Relaxed surfaces of LiWTa3Sn2MgO16 (Cmm2)

Miller indices refer to the conventional cell with roughly a = 6.7 Å, b = 6.7 Å, c = 24.9 Å. A slab's termination, or an adsorbate's site, needn't be the most stable one. Unless it was free, the lattice is the bulk crystal's, which may come from another functional.

A (001) slab (2 Li, 2 Mg, 32 O, 4 Sn, 6 Ta and 2 W atoms), relaxed in r2SCAN with the first 30 atoms held:
48
Lattice="4.7132 0 0 -0.0071 4.7132 0 0 0 38.3383" pbc="T T F"
O 1.406 1.408 12.037
O 3.3 3.305 12.037
Ta 0 0 12.122
O 3.819 0.892 13.645
Mg 2.353 2.357 13.614
O 0.887 3.821 13.645
Ta 0 0 15.198
O 1.403 1.405 15.255
O 3.303 3.308 15.255
O 3.759 0.953 16.626
O 0.948 3.76 16.626
Ta 2.353 2.357 16.684
O 1.459 1.462 18.239
O 3.247 3.252 18.239
Mg 0 0 18.281
Ta 2.353 2.357 19.745
O 3.743 0.969 19.827
O 0.963 3.745 19.827
Sn 0 0 21.34
O 1.449 1.451 21.34
O 3.257 3.262 21.34
O 3.797 0.915 22.965
Sn 2.353 2.357 22.975
O 0.91 3.798 22.965
Sn 0 0 24.573
O 1.441 1.443 24.583
O 3.265 3.27 24.583
O 3.815 0.897 26.206
Sn 2.353 2.357 26.197
O 0.891 3.817 26.206
O 3.752 0.959 7.705
Li 2.353 2.357 7.695
O 0.954 3.754 7.705
W 0 0 8.787
O 1.343 1.345 9.22
O 3.363 3.368 9.22
Ta 2.353 2.357 10.545
O 3.773 0.939 10.627
O 0.933 3.775 10.627
Ta 0 0 27.829
O 1.411 1.413 27.752
O 3.295 3.3 27.752
O 3.701 1.01 29.105
O 1.005 3.703 29.105
W 2.353 2.357 29.528
O 1.391 1.394 30.614
O 3.315 3.32 30.614
Li 0 0 30.661

A (110) slab (6 Li, 6 Mg, 96 O, 12 Sn, 18 Ta and 6 W atoms), relaxed in r2SCAN with the first 64 atoms held:
144
Lattice="4.7132 0 0 0 24.9114 0 0 0 28.7153" pbc="T T F"
O 3.247 11.537 11.717
O 3.257 14.637 11.728
O 3.265 17.88 11.736
O 3.368 2.525 11.839
O 3.3 5.335 11.771
O 3.303 8.552 11.774
O 3.296 21.05 11.767
O 3.294 23.929 11.765
O 0.933 0.986 12.24
O 0.933 3.919 12.241
O 0.948 9.924 12.226
O 0.963 13.124 12.211
O 1.01 22.392 12.163
O 0.887 6.942 12.287
O 0.91 16.262 12.264
O 0.891 19.503 12.282
W 4.706 2.113 13.179
Ta 4.706 5.42 13.179
Ta 4.706 8.496 13.179
Mg 4.706 11.578 13.179
Sn 4.706 14.637 13.179
Sn 4.706 17.87 13.179
Ta 4.706 21.137 13.179
Li 4.706 24.186 13.179
O 3.766 0.986 14.118
O 3.766 3.919 14.117
O 3.812 6.942 14.071
O 3.751 9.924 14.132
O 3.736 13.124 14.148
O 3.79 16.262 14.094
O 3.808 19.503 14.076
O 3.689 22.392 14.195
O 1.331 2.525 14.519
O 1.399 5.335 14.587
O 1.396 8.552 14.584
O 1.452 11.537 14.641
O 1.442 14.637 14.63
O 1.434 17.88 14.622
O 1.403 21.05 14.592
O 1.405 23.929 14.593
Li 2.346 0.747 15.536
Ta 2.346 3.827 15.536
Mg 2.346 6.912 15.536
Ta 2.346 9.981 15.536
Ta 2.346 13.042 15.536
Sn 2.346 16.273 15.536
Sn 2.346 19.495 15.536
W 2.346 22.799 15.536
O 3.24 11.537 16.431
O 3.25 14.637 16.441
O 3.258 17.88 16.449
O 3.293 5.335 16.484
O 3.296 8.552 16.487
O 3.289 21.05 16.48
O 3.287 23.929 16.478
O 3.361 2.525 16.552
O 0.94 9.924 16.939
O 0.956 13.124 16.924
O 1.003 22.392 16.876
O 0.926 0.986 16.953
O 0.926 3.919 16.954
O 0.88 6.942 17
O 0.902 16.262 16.977
O 0.884 19.503 16.996
O 0.615 13.212 7.306
O 1.148 1.073 7.383
O 0.346 3.89 7.438
O 0.62 9.914 7.447
O 0.654 16.375 7.383
O 0.698 22.363 7.389
O 0.684 6.929 7.513
O 0.605 19.526 7.492
Li 1.216 24.076 7.856
Mg 0.078 11.67 8.323
Sn 0.03 14.711 8.313
W 0.325 2.241 8.354
Ta 0.128 8.56 8.504
Sn 4.712 17.879 8.46
Ta 0.124 21.089 8.48
Ta 0.046 5.497 8.6
O 3.592 1.417 8.822
O 3.615 6.91 9.24
O 3.581 19.422 9.247
O 3.584 9.84 9.339
O 3.631 16.251 9.268
O 3.535 4.13 9.387
O 3.637 13.157 9.379
O 3.529 22.272 9.436
O 1.449 23.979 9.843
O 1.32 2.477 9.886
O 1.303 5.397 9.935
O 1.347 8.534 9.9
O 1.413 11.536 9.933
O 1.361 14.659 9.923
O 1.338 21.037 9.927
O 1.328 17.875 9.985
Ta 2.304 13.115 10.737
Li 2.297 0.69 10.778
Mg 2.368 6.967 10.843
Sn 2.337 16.279 10.813
Sn 2.348 19.477 10.832
W 2.373 22.804 10.786
Ta 2.413 3.832 10.891
Ta 2.394 10.069 10.855
W 4.682 2.068 17.944
Ta 4.71 5.362 17.932
Ta 0.005 8.41 17.872
Mg 0.049 11.539 17.877
Sn 0.012 14.648 17.859
Sn 4.671 17.859 17.887
Ta 0.029 21.114 17.865
Li 4.667 24.205 17.931
O 3.766 0.865 18.844
O 3.674 3.91 18.8
O 3.732 6.977 18.752
O 3.697 9.98 18.806
O 3.698 13.117 18.814
O 3.711 16.233 18.768
O 3.728 19.458 18.776
O 3.66 22.389 18.869
O 1.112 2.603 19.277
O 1.212 5.429 19.346
O 1.271 20.825 19.308
O 1.218 8.673 19.373
O 1.256 17.79 19.432
O 1.265 11.669 19.53
O 1.268 14.647 19.454
O 1.185 23.472 19.892
Ta 2.471 9.98 20.194
Ta 2.49 13.046 20.203
Sn 2.343 19.376 20.239
Ta 2.454 3.8 20.292
Mg 2.37 6.899 20.31
Sn 2.374 16.232 20.27
W 2.609 22.612 20.38
Li 3.55 0.754 20.838
O 3.12 11.578 21.206
O 3.063 2.458 21.286
O 2.863 5.279 21.273
O 2.945 8.625 21.258
O 2.906 14.581 21.286
O 2.981 17.82 21.316
O 3.44 23.779 21.347
O 2.697 21.017 21.379
